Relaxed structures from a DFT study of interstitial H near the interface of pseudomorphic Si0.75Ge0.25 on Si(001)

They can include metastable forms and reference structures, such as a clean host or a free molecule. Learned potentials proposed many of the starting structures, and made any amorphous part.

A periodic cell (Ge30HSi210, net moment 1 μB), relaxed in r2SCAN:
241
Lattice="12.174 0 0 0 12.174 0 0 0 32.9198" pbc="T T T"
Si 7.918 0.601 0.69
Si 11.568 1.857 0.693
Si 3.042 3.034 0.711
Si 6.684 4.288 0.692
Ge 10.347 5.477 0.716
Si 1.834 6.686 0.709
Si 5.475 7.926 0.706
Ge 9.125 9.136 0.715
Ge 0.632 10.312 0.692
Si 4.273 11.566 0.716
Ge 0.022 0.031 2.085
Si 3.667 1.218 2.08
Ge 7.317 2.446 2.084
Si 10.975 3.636 2.106
Si 2.415 4.853 2.061
Si 6.112 6.11 2.056
Si 9.757 7.312 2.119
Si 1.237 8.483 2.106
Si 4.867 9.74 2.084
Si 8.48 10.981 2.087
Ge 4.256 5.499 3.438
Si 7.918 6.713 3.437
Si 1.873 0.613 3.464
Si 5.478 1.8 3.461
Si 9.17 3.033 3.476
Si 0.612 4.279 3.457
Si 11.589 7.899 3.473
Si 3.051 9.136 3.46
Si 6.679 10.355 3.46
Ge 10.317 11.575 3.49
Si 6.1 0.006 4.838
Si 3.621 7.322 4.839
Si 7.305 8.52 4.79
Si 10.988 9.72 4.82
Si 2.484 10.975 4.815
Si 9.733 1.247 4.891
Ge 1.222 2.439 4.863
Ge 4.879 3.629 4.874
Ge 8.542 4.882 4.851
Si 0.016 6.082 4.853
Si 7.9 0.644 6.219
Si 10.395 5.471 6.244
Si 1.834 6.686 6.224
Ge 5.488 7.888 6.202
Ge 9.15 9.094 6.189
Ge 0.643 10.366 6.207
Si 4.274 11.617 6.198
Si 11.55 1.828 6.263
Si 3.041 3.052 6.28
Si 6.717 4.258 6.258
Si 0.031 0.025 7.62
Si 3.669 1.227 7.615
Si 7.318 2.445 7.612
Si 10.975 3.655 7.627
Si 2.441 4.879 7.621
Si 6.092 6.058 7.62
Si 9.742 7.267 7.597
Si 1.223 8.504 7.58
Ge 4.893 9.789 7.598
Ge 8.552 10.98 7.608
Si 7.926 6.677 8.945
Si 1.851 0.631 8.987
Si 5.491 1.858 8.972
Si 9.144 3.038 8.981
Si 0.626 4.268 9
Si 4.272 5.448 8.987
Ge 11.568 7.92 8.995
Ge 3.019 9.148 9
Si 6.722 10.36 8.998
Si 10.414 11.566 8.989
Si 9.784 1.206 10.319
Si 8.523 4.879 10.313
Ge 6.125 0.035 10.37
Si 1.272 2.454 10.357
Si 4.879 3.643 10.377
Si 0.04 6.083 10.378
Ge 3.668 7.271 10.406
Ge 7.323 8.508 10.373
Si 10.963 9.764 10.404
Si 2.389 10.989 10.376
Si 8.018 0.596 11.714
Ge 11.605 1.798 11.74
Si 6.72 4.319 11.688
Ge 10.336 5.521 11.729
Si 3.059 3.064 11.762
Si 1.819 6.678 11.79
Si 5.506 7.875 11.792
Si 9.144 9.165 11.774
Si 0.612 10.343 11.768
Ge 4.235 11.577 11.766
Si 7.626 2.552 12.89
Si 3.522 1.212 13.141
Si 9.704 7.342 13.137
Si 1.237 8.524 13.125
Ge 11.004 3.677 13.165
Si 2.462 4.873 13.151
Si 6.109 6.066 13.159
Ge 4.868 9.704 13.185
Si 8.519 10.97 13.152
Si 12.148 12.123 13.16
H 6.384 2.109 13.77
Si 1.771 0.554 14.532
Si 9.162 3.098 14.541
Si 0.673 4.268 14.531
Si 4.271 5.484 14.523
Si 7.912 6.71 14.527
Ge 11.553 7.946 14.513
Si 6.716 10.356 14.544
Si 10.329 11.547 14.521
Si 3.01 9.101 14.559
Ge 5.101 1.713 14.822
Ge 9.703 1.216 15.909
Ge 1.213 2.416 15.927
Si 8.504 4.893 15.906
Ge 0.013 6.073 15.933
Si 3.651 7.291 15.913
Si 7.304 8.525 15.907
Si 10.934 9.768 15.929
Si 2.415 10.931 15.911
Si 4.812 3.73 15.998
Si 6.058 12.08 15.998
Si 7.87 0.6 17.314
Si 11.537 1.828 17.32
Si 3.026 3.062 17.347
Si 6.697 4.271 17.29
Si 10.316 5.465 17.297
Si 1.852 6.7 17.316
Si 5.474 7.915 17.271
Si 9.118 9.13 17.283
Si 0.591 10.352 17.285
Si 4.215 11.519 17.319
Si 6.075 6.095 18.648
Si 9.725 7.304 18.649
Si 3.644 1.207 18.66
Si 7.282 2.438 18.658
Si 10.93 3.653 18.668
Si 2.405 4.879 18.698
Si 1.209 8.526 18.654
Si 4.843 9.707 18.675
Si 8.503 10.946 18.657
Si 12.16 12.171 18.659
Si 1.813 0.61 20.02
Si 5.463 1.822 20.024
Si 9.108 3.039 20.023
Si 0.576 4.268 20.037
Si 4.254 5.48 20.024
Si 7.9 6.699 20.014
Si 11.553 7.91 20.01
Si 3.021 9.118 20.036
Si 6.676 10.339 20.018
Si 10.331 11.559 20.016
Si 9.724 1.212 21.378
Si 1.201 2.435 21.38
Si 4.857 3.651 21.381
Si 8.504 4.871 21.377
Si 12.151 6.093 21.389
Si 3.636 7.296 21.39
Si 7.291 8.519 21.381
Si 10.944 9.734 21.375
Si 2.424 10.957 21.381
Si 6.077 12.169 21.378
Si 7.902 0.603 22.739
Si 11.551 1.824 22.738
Si 3.029 3.045 22.737
Si 6.684 4.259 22.74
Si 10.327 5.48 22.743
Si 1.81 6.69 22.745
Si 5.466 7.912 22.741
Si 9.119 9.128 22.739
Si 0.595 10.346 22.736
Si 4.25 11.566 22.738
Si 3.642 1.219 24.096
Si 7.295 2.432 24.097
Si 10.944 3.652 24.098
Si 2.422 4.866 24.103
Si 6.076 6.086 24.1
Si 9.725 7.304 24.103
Si 1.207 8.522 24.099
Si 4.861 9.74 24.098
Si 8.514 10.954 24.1
Si 12.162 12.173 24.098
Si 1.816 0.61 25.456
Si 5.469 1.825 25.455
Si 9.121 3.04 25.458
Si 0.597 4.259 25.46
Si 4.25 5.477 25.457
Si 7.902 6.694 25.461
Si 11.555 7.913 25.459
Si 3.034 9.132 25.456
Si 6.687 10.346 25.458
Si 10.339 11.565 25.46
Si 6.079 0 26.816
Si 9.733 1.218 26.821
Si 1.21 2.436 26.818
Si 4.864 3.651 26.815
Si 8.513 4.866 26.818
Si 12.166 6.087 26.819
Si 3.645 7.306 26.813
Si 7.299 8.521 26.818
Si 10.951 9.739 26.819
Si 2.429 10.96 26.815
Si 7.904 0.609 28.176
Si 11.562 1.829 28.18
Si 3.04 3.045 28.175
Si 6.687 4.257 28.177
Si 10.34 5.474 28.176
Si 1.822 6.698 28.174
Si 5.473 7.911 28.171
Si 9.125 9.132 28.178
Si 0.606 10.349 28.174
Si 4.254 11.567 28.177
Si 0.003 0.002 29.535
Si 3.65 1.222 29.538
Si 7.297 2.432 29.539
Si 10.954 3.654 29.543
Si 2.435 4.874 29.533
Si 6.077 6.085 29.533
Si 9.732 7.301 29.531
Si 1.219 8.526 29.534
Si 4.87 9.737 29.528
Si 8.519 10.96 29.538
Si 1.827 0.611 30.898
Si 5.474 1.828 30.905
Si 9.124 3.04 30.897
Si 0.615 4.266 30.895
Si 4.256 5.481 30.902
Si 7.903 6.697 30.887
Si 11.563 7.909 30.882
Si 3.053 9.127 30.893
Si 6.691 10.35 30.892
Si 10.351 11.574 30.89
Si 8.498 4.868 32.242
Si 0.021 6.099 32.249
Si 7.279 8.516 32.244
Si 10.956 9.737 32.224
Si 2.475 10.962 32.243
Si 9.745 1.22 32.263
Si 1.223 2.44 32.257
Si 4.86 3.655 32.266
Si 3.653 7.306 32.268
Si 6.089 12.172 32.261

A periodic cell (Ge30HSi210, charge -1), relaxed in r2SCAN:
241
Lattice="12.174 0 0 0 12.174 0 0 0 32.9198" pbc="T T T"
Si 7.912 0.601 0.691
Si 11.561 1.855 0.696
Si 3.035 3.034 0.714
Si 6.678 4.288 0.694
Ge 10.341 5.477 0.717
Si 1.827 6.686 0.711
Si 5.468 7.927 0.71
Ge 9.119 9.137 0.717
Ge 0.626 10.311 0.694
Si 4.267 11.566 0.718
Ge 0.01 0.027 2.092
Si 3.657 1.216 2.084
Ge 7.307 2.445 2.087
Si 10.966 3.635 2.108
Si 2.405 4.852 2.066
Si 6.102 6.11 2.06
Si 9.747 7.31 2.123
Si 1.227 8.481 2.11
Si 4.854 9.739 2.091
Si 8.469 10.98 2.09
Ge 4.245 5.498 3.445
Si 7.907 6.712 3.442
Si 1.861 0.61 3.471
Si 5.466 1.799 3.466
Si 9.16 3.033 3.481
Si 0.6 4.276 3.463
Si 11.577 7.896 3.478
Si 3.036 9.135 3.469
Si 6.668 10.354 3.465
Ge 10.302 11.57 3.499
Si 6.085 0.003 4.843
Si 3.607 7.32 4.847
Si 7.291 8.518 4.797
Si 10.966 9.711 4.831
Si 2.459 10.971 4.827
Si 9.718 1.247 4.896
Ge 1.207 2.435 4.871
Ge 4.865 3.627 4.882
Ge 8.528 4.88 4.859
Si 0 6.079 4.859
Si 7.885 0.643 6.225
Si 1.816 6.684 6.23
Ge 5.475 7.885 6.212
Ge 9.13 9.082 6.208
Ge 0.611 10.367 6.225
Si 4.256 11.61 6.201
Si 11.534 1.826 6.273
Si 3.025 3.05 6.288
Si 6.702 4.254 6.269
Si 10.379 5.468 6.255
Si 12.167 0.026 7.647
Si 3.649 1.218 7.617
Si 7.3 2.44 7.625
Si 10.958 3.652 7.638
Si 2.421 4.878 7.63
Si 6.075 6.055 7.632
Si 9.717 7.251 7.624
Si 1.195 8.5 7.586
Ge 4.877 9.786 7.607
Ge 8.535 10.98 7.616
Si 1.828 0.627 8.992
Si 5.467 1.846 8.977
Si 9.127 3.034 8.996
Si 0.605 4.272 9.009
Si 4.253 5.447 8.994
Si 7.9 6.651 8.981
Ge 11.546 7.915 9.013
Ge 2.992 9.146 8.997
Si 6.71 10.356 9.005
Si 10.371 11.571 9.03
Ge 6.114 0.026 10.381
Si 9.729 1.215 10.367
Si 1.249 2.452 10.358
Si 4.857 3.635 10.373
Si 8.495 4.845 10.354
Si 0.004 6.075 10.4
Ge 3.64 7.275 10.406
Ge 7.322 8.512 10.38
Si 10.934 9.757 10.425
Si 2.372 10.985 10.379
Ge 11.587 1.8 11.745
Si 6.684 4.245 11.723
Si 7.951 0.632 11.788
Si 3.036 3.058 11.76
Ge 10.293 5.544 11.766
Si 1.794 6.671 11.797
Si 5.491 7.877 11.769
Si 9.14 9.125 11.81
Si 0.599 10.338 11.771
Ge 4.219 11.573 11.767
Si 3.61 1.243 13.144
Si 7.318 2.459 13.128
Si 6.057 6.044 13.092
Si 1.216 8.519 13.134
Si 8.533 10.97 13.142
Ge 10.947 3.666 13.164
Si 2.439 4.865 13.157
Si 9.56 7.298 13.232
Ge 4.883 9.704 13.186
Si 0.007 12.136 13.162
Si 1.826 0.578 14.517
Ge 5.467 1.843 14.526
Si 9.104 3.059 14.534
Si 0.634 4.259 14.515
Si 4.269 5.488 14.516
Ge 11.506 7.93 14.487
Si 3.008 9.106 14.549
Si 6.737 10.387 14.546
Si 10.353 11.546 14.518
Si 7.642 6.622 14.72
H 6.327 6.206 15.692
Ge 9.721 1.21 15.907
Ge 1.229 2.425 15.914
Si 4.88 3.699 15.913
Si 8.551 4.842 15.936
Ge 0.024 6.083 15.917
Si 3.67 7.303 15.897
Si 7.326 8.6 15.933
Si 10.96 9.763 15.917
Si 2.438 10.948 15.898
Si 6.082 12.169 15.919
Si 5.497 7.926 17.249
Si 7.88 0.6 17.306
Si 11.558 1.83 17.31
Si 3.083 3.059 17.288
Si 6.708 4.276 17.272
Si 10.351 5.461 17.296
Si 1.871 6.712 17.291
Si 9.15 9.158 17.286
Si 0.614 10.361 17.27
Si 4.256 11.558 17.272
Si 0.001 0 18.65
Si 3.664 1.219 18.637
Si 7.291 2.444 18.648
Si 2.451 4.877 18.649
Si 6.097 6.104 18.625
Si 9.741 7.308 18.634
Si 1.227 8.534 18.638
Si 4.864 9.733 18.637
Si 10.958 3.654 18.667
Si 8.52 10.961 18.661
Si 1.833 0.616 20.001
Si 5.481 1.822 20.013
Si 9.123 3.041 20.01
Si 0.62 4.266 20.009
Si 4.28 5.489 20.002
Si 7.913 6.704 20
Si 11.569 7.917 19.994
Si 3.044 9.145 20.008
Si 6.686 10.348 20.006
Si 10.348 11.573 20.014
Si 9.742 1.224 21.375
Si 1.224 2.439 21.367
Si 4.873 3.657 21.364
Si 8.522 4.876 21.361
Si 0.005 6.095 21.363
Si 3.654 7.312 21.362
Si 7.304 8.525 21.366
Si 10.958 9.74 21.364
Si 2.435 10.965 21.369
Si 6.089 12.172 21.372
Si 7.915 0.61 22.731
Si 11.57 1.833 22.729
Si 3.048 3.05 22.727
Si 6.699 4.264 22.726
Si 10.35 5.483 22.721
Si 1.829 6.703 22.725
Si 5.478 7.917 22.726
Si 9.131 9.134 22.726
Si 0.607 10.355 22.727
Si 4.262 11.569 22.731
Si -0.001 0.006 24.09
Si 3.654 1.223 24.089
Si 7.306 2.438 24.088
Si 10.959 3.659 24.088
Si 2.434 4.875 24.087
Si 6.087 6.09 24.087
Si 9.74 7.307 24.086
Si 1.218 8.528 24.087
Si 4.87 9.742 24.089
Si 8.524 10.959 24.091
Si 1.826 0.615 25.449
Si 5.48 1.829 25.449
Si 9.132 3.046 25.448
Si 0.609 4.268 25.449
Si 4.261 5.481 25.447
Si 7.914 6.697 25.447
Si 11.565 7.917 25.448
Si 3.043 9.135 25.448
Si 6.696 10.35 25.45
Si 10.348 11.571 25.453
Si 6.085 0.002 26.81
Si 9.739 1.223 26.814
Si 1.217 2.442 26.811
Si 4.869 3.655 26.808
Si 8.519 4.87 26.81
Si 12.172 6.092 26.812
Si 3.651 7.308 26.806
Si 7.306 8.523 26.808
Si 10.957 9.743 26.811
Si 2.435 10.963 26.809
Si 7.909 0.612 28.171
Si 11.566 1.833 28.174
Si 3.045 3.048 28.171
Si 6.692 4.261 28.171
Si 10.345 5.478 28.171
Si 1.827 6.701 28.17
Si 5.478 7.913 28.165
Si 9.13 9.135 28.171
Si 0.611 10.352 28.169
Si 4.259 11.57 28.172
Si 0.004 0.004 29.53
Si 3.651 1.224 29.535
Si 7.297 2.434 29.535
Si 10.955 3.656 29.54
Si 2.435 4.876 29.53
Si 6.078 6.086 29.529
Si 9.733 7.304 29.528
Si 1.22 8.528 29.531
Si 4.872 9.738 29.524
Si 8.52 10.962 29.534
Si 1.827 0.612 30.896
Si 5.472 1.829 30.904
Si 9.123 3.042 30.895
Si 0.614 4.267 30.894
Si 4.255 5.482 30.9
Si 7.901 6.699 30.886
Si 11.563 7.911 30.881
Si 3.053 9.128 30.891
Si 6.69 10.351 30.89
Si 10.35 11.575 30.888
Si 8.493 4.869 32.242
Si 0.017 6.099 32.248
Si 7.274 8.517 32.245
Si 10.951 9.737 32.224
Si 2.471 10.962 32.244
Si 9.74 1.22 32.262
Si 1.217 2.439 32.258
Si 4.855 3.656 32.267
Si 3.648 7.306 32.269
Si 6.084 12.173 32.261

A periodic cell (Ge30HSi210, charge -1), relaxed in r2SCAN:
241
Lattice="12.174 0 0 0 12.174 0 0 0 32.9198" pbc="T T T"
Si 7.915 0.599 0.691
Si 11.564 1.853 0.695
Si 3.039 3.032 0.713
Si 6.681 4.286 0.693
Ge 10.344 5.475 0.717
Si 1.83 6.684 0.711
Si 5.471 7.925 0.709
Ge 9.122 9.135 0.717
Ge 0.629 10.309 0.694
Si 4.27 11.564 0.717
Ge 0.015 0.025 2.091
Si 3.662 1.215 2.083
Ge 7.312 2.444 2.086
Si 10.971 3.634 2.107
Si 2.41 4.851 2.064
Si 6.108 6.108 2.06
Si 9.752 7.309 2.122
Si 1.232 8.48 2.11
Si 4.859 9.738 2.091
Si 8.475 10.979 2.091
Ge 4.252 5.496 3.443
Si 7.914 6.71 3.442
Si 1.867 0.609 3.469
Si 5.471 1.798 3.465
Si 9.166 3.032 3.479
Si 0.606 4.275 3.462
Si 11.583 7.895 3.478
Si 3.042 9.134 3.469
Si 6.673 10.353 3.465
Ge 10.308 11.569 3.5
Si 6.09 0.003 4.842
Si 3.616 7.319 4.846
Si 7.298 8.517 4.796
Si 10.975 9.71 4.832
Si 2.467 10.972 4.827
Si 9.726 1.247 4.895
Ge 1.216 2.434 4.869
Ge 4.873 3.626 4.881
Ge 8.537 4.879 4.859
Si 0.008 6.078 4.859
Si 7.892 0.645 6.222
Si 1.826 6.682 6.228
Ge 5.484 7.885 6.212
Ge 9.139 9.082 6.207
Ge 0.62 10.368 6.226
Si 4.263 11.612 6.203
Si 11.543 1.827 6.271
Si 3.034 3.049 6.287
Si 6.711 4.254 6.268
Si 10.388 5.466 6.256
Si 0.005 0.03 7.645
Si 3.658 1.221 7.62
Si 7.307 2.44 7.625
Si 10.971 3.651 7.64
Si 2.434 4.877 7.628
Si 6.085 6.053 7.631
Si 9.729 7.25 7.623
Si 1.208 8.499 7.584
Ge 4.883 9.786 7.606
Ge 8.544 10.983 7.612
Si 1.837 0.635 8.996
Si 5.475 1.853 8.982
Si 9.139 3.03 8.992
Si 0.622 4.267 9.011
Si 4.265 5.446 8.994
Si 7.911 6.65 8.979
Ge 11.562 7.91 9.01
Ge 3.003 9.14 9.001
Si 6.718 10.363 8.998
Si 10.38 11.578 9.024
Ge 6.117 0.028 10.38
Si 9.738 1.215 10.372
Si 1.27 2.459 10.373
Si 4.859 3.638 10.383
Si 8.505 4.84 10.35
Si 0.045 6.077 10.4
Ge 3.648 7.267 10.411
Ge 7.323 8.515 10.37
Si 10.955 9.763 10.408
Si 2.38 10.985 10.372
Ge 11.597 1.805 11.748
Si 6.696 4.247 11.723
Ge 10.333 5.511 11.739
Si 7.953 0.631 11.789
Si 3.041 3.091 11.787
Si 1.829 6.641 11.825
Si 5.501 7.878 11.767
Si 9.145 9.155 11.78
Si 0.608 10.342 11.766
Ge 4.221 11.573 11.765
Si 3.607 1.245 13.135
Si 7.32 2.457 13.128
Si 6.136 6.069 13.091
Si 9.703 7.336 13.149
Si 1.244 8.521 13.113
Si 8.53 10.969 13.149
Ge 10.976 3.667 13.186
Si 2.576 4.906 13.233
Ge 4.882 9.703 13.183
Si 0.012 12.136 13.162
Si 1.825 0.588 14.518
Ge 5.469 1.807 14.519
Si 9.1 3.074 14.534
Si 0.692 4.281 14.495
Si 7.896 6.694 14.518
Ge 11.564 7.948 14.502
Si 3.002 9.124 14.546
Si 10.353 11.554 14.516
Si 6.737 10.35 14.55
Si 4.526 5.569 14.719
H 5.832 6.031 15.687
Ge 9.71 1.218 15.906
Ge 1.214 2.433 15.907
Si 4.868 3.615 15.949
Si 8.495 4.881 15.899
Ge 0.008 6.064 15.916
Si 3.607 7.346 15.934
Si 7.304 8.51 15.893
Si 10.943 9.767 15.919
Si 2.427 10.957 15.898
Si 6.084 12.141 15.918
Si 7.875 0.594 17.303
Si 11.55 1.829 17.305
Si 3.057 3.032 17.302
Si 6.687 4.262 17.272
Si 10.313 5.458 17.277
Si 1.829 6.71 17.31
Si 5.47 7.912 17.251
Si 9.119 9.127 17.267
Si 0.603 10.359 17.272
Si 4.25 11.552 17.274
Si 12.169 -0.001 18.648
Si 3.654 1.204 18.649
Si 7.301 2.441 18.647
Si 2.441 4.87 18.65
Si 6.076 6.091 18.624
Si 9.73 7.3 18.632
Si 4.873 9.731 18.638
Si 8.509 10.944 18.646
Si 10.941 3.653 18.654
Si 1.207 8.535 18.651
Si 1.824 0.603 20.009
Si 5.479 1.822 20.008
Si 9.123 3.033 20.016
Si 0.606 4.263 20.001
Si 4.266 5.481 20.007
Si 7.899 6.696 19.994
Si 11.553 7.915 20.001
Si 3.042 9.137 20.003
Si 6.684 10.348 20.01
Si 10.338 11.56 20.003
Si 6.085 0 21.371
Si 9.736 1.211 21.372
Si 1.213 2.435 21.363
Si 4.866 3.651 21.365
Si 8.513 4.871 21.36
Si 12.169 6.089 21.362
Si 3.646 7.306 21.363
Si 7.296 8.519 21.364
Si 10.945 9.736 21.368
Si 2.43 10.953 21.371
Si 7.91 0.606 22.732
Si 11.563 1.822 22.727
Si 3.039 3.044 22.724
Si 6.692 4.259 22.725
Si 10.341 5.477 22.721
Si 1.82 6.697 22.724
Si 5.471 7.912 22.725
Si 9.12 9.129 22.729
Si 0.6 10.345 22.727
Si 4.257 11.565 22.728
Si 3.647 1.218 24.087
Si 7.302 2.434 24.088
Si 10.952 3.652 24.085
Si 2.429 4.87 24.084
Si 6.081 6.085 24.086
Si 9.734 7.301 24.086
Si 1.211 8.52 24.088
Si 4.865 9.738 24.087
Si 8.517 10.954 24.093
Si 12.17 12.172 24.09
Si 1.822 0.609 25.449
Si 5.474 1.825 25.446
Si 9.128 3.042 25.449
Si 0.604 4.262 25.447
Si 4.256 5.477 25.446
Si 7.909 6.692 25.447
Si 11.559 7.911 25.449
Si 3.038 9.131 25.446
Si 6.69 10.345 25.451
Si 10.344 11.565 25.452
Si 6.081 -0.001 26.809
Si 9.736 1.218 26.814
Si 1.214 2.437 26.809
Si 4.866 3.651 26.807
Si 8.517 4.866 26.81
Si 12.169 6.086 26.811
Si 3.648 7.304 26.805
Si 7.303 8.518 26.808
Si 10.954 9.738 26.811
Si 2.433 10.957 26.808
Si 7.907 0.607 28.17
Si 11.564 1.829 28.174
Si 3.042 3.044 28.169
Si 6.69 4.256 28.171
Si 10.342 5.473 28.171
Si 1.824 6.697 28.168
Si 5.476 7.908 28.164
Si 9.127 9.131 28.171
Si 0.608 10.348 28.169
Si 4.256 11.565 28.172
Si 0.004 0 29.53
Si 3.65 1.22 29.535
Si 7.297 2.431 29.534
Si 10.954 3.652 29.54
Si 2.435 4.872 29.529
Si 6.078 6.083 29.529
Si 9.732 7.3 29.528
Si 1.22 8.524 29.53
Si 4.871 9.734 29.524
Si 8.519 10.958 29.533
Si 1.827 0.609 30.896
Si 5.473 1.826 30.903
Si 9.123 3.039 30.894
Si 0.615 4.264 30.893
Si 4.255 5.479 30.9
Si 7.902 6.695 30.886
Si 11.563 7.907 30.88
Si 3.053 9.125 30.891
Si 6.691 10.348 30.89
Si 10.35 11.572 30.887
Si 8.495 4.866 32.241
Si 0.019 6.097 32.248
Si 7.276 8.515 32.245
Si 10.954 9.735 32.224
Si 2.473 10.96 32.243
Si 9.742 1.217 32.262
Si 1.22 2.437 32.257
Si 4.857 3.653 32.266
Si 3.651 7.304 32.269
Si 6.087 12.17 32.26
